Relaxed structures: RuO2 on AlAs(110)

The contact is strained to fit the semiconductor's face, in one or more orientations, and the learned potential PET-MAD chose the terminations. DFT then relaxed each cell, with the semiconductor's middle held.

A periodic cell with two interfaces (Al30As24O43Ru17), relaxed in r2SCAN:
114
Lattice="0 5.6763 0 -8.0275 0 0 0.017 1.8748 39.6351" pbc="T T T"
Al -6.021 2.838 0
Al -2.007 2.838 0
As -4.014 4.257 0
As 0 4.257 0
As -6.021 1.419 2.007
As -2.007 1.419 2.007
Al -4.014 5.676 2.007
Al 0 5.676 2.007
Al -6.021 2.838 4.014
Al -2.007 2.838 4.014
As -4.014 4.257 4.014
As 0 4.257 4.014
As -6.021 1.419 6.021
As -2.007 1.419 6.021
Al -4.014 5.676 6.021
Al 0 5.676 6.021
Al -6.172 2.59 8.132
Al -2.016 2.969 8.073
As -4.167 4.141 8.11
As -7.883 4.388 8.112
As -2.385 1.133 9.527
As -6.915 0.568 9.646
Al -4.46 5.736 10.044
Al -1.02 6.066 11.383
O -3.896 5.441 11.697
O -6.121 3.633 11.998
O -0.724 1.936 12.13
O -0.869 4.672 12.413
O -3.336 2.782 12.55
O -6.125 0.921 12.635
Al -7.117 2.332 12.607
Al -4.505 4.043 12.563
Al -1.661 3.078 13.32
Ru -4.199 1.083 13.422
Ru -7.027 4.932 13.415
O -7.78 3.114 14.108
O -4.999 4.914 14.092
O -2.419 1.192 14.19
O -2.386 4.074 14.68
O -7.78 6.01 14.732
O -5.04 2.17 14.75
Ru -1.584 5.736 15.529
Ru -6.903 1.928 15.603
Ru -4.194 3.798 15.623
O -0.707 1.72 16.396
O -6.041 3.589 16.416
O -3.402 5.46 16.4
O -3.366 2.622 16.843
O -0.712 4.541 16.809
O -6.058 6.406 16.836
Ru -4.235 0.982 17.679
Ru -1.552 2.892 17.674
Ru -6.914 4.782 17.664
O -2.406 1.254 18.532
O -7.762 3.151 18.524
O -5.079 5.037 18.542
O -5.08 2.196 18.922
O -2.407 4.093 18.924
O -7.76 5.99 18.928
Ru -6.904 1.937 19.782
Ru -4.225 3.821 19.785
Ru -1.562 5.732 19.78
O -6.037 3.552 20.614
O -0.707 1.686 20.652
O -3.361 5.458 20.652
O -0.714 4.525 21.007
O -6.013 6.431 21.033
O -3.371 2.628 21.078
Ru -6.925 4.758 21.767
Ru -1.538 2.914 21.932
Ru -4.166 6.662 21.87
O -7.739 3.199 22.702
O -2.404 1.267 22.827
O -5.223 5.106 22.994
O -7.727 5.968 23.247
O -2.311 4.151 23.33
O -4.854 2.064 23.44
Ru -6.904 2.091 24.001
Ru -4.086 3.881 24.109
Ru -1.54 5.797 24.112
Al -6.603 5.04 24.345
O -5.934 3.589 25.028
Al -4.383 1.422 25.078
O -0.55 1.819 25.309
O -3.443 5.614 25.27
O -6.059 6.46 25.454
O -0.076 4.822 25.572
O -3.574 2.758 25.9
Al -0.563 3.247 26.419
Al -7.589 6.331 26.511
Al -3.679 4.396 26.634
O -7.864 2.009 27.635
As -1.733 4.717 28
As -5.543 5.302 28.091
Al -7.988 2.111 29.415
Al -4.297 1.537 29.516
As -2.187 3.052 29.706
As -5.905 3.434 29.68
As -7.997 6.19 31.445
Al -1.978 4.669 31.581
Al -6 4.771 31.7
As -3.969 6.11 31.656
Al -8.01 1.875 33.614
Al -3.997 1.875 33.614
As -6.004 3.294 33.614
As -1.99 3.294 33.614
Al -6.004 4.713 35.621
Al -1.99 4.713 35.621
As -8.01 6.132 35.621
As -3.997 6.132 35.621
Al -8.01 1.875 37.628
Al -3.997 1.875 37.628
As -6.004 3.294 37.628
As -1.99 3.294 37.628
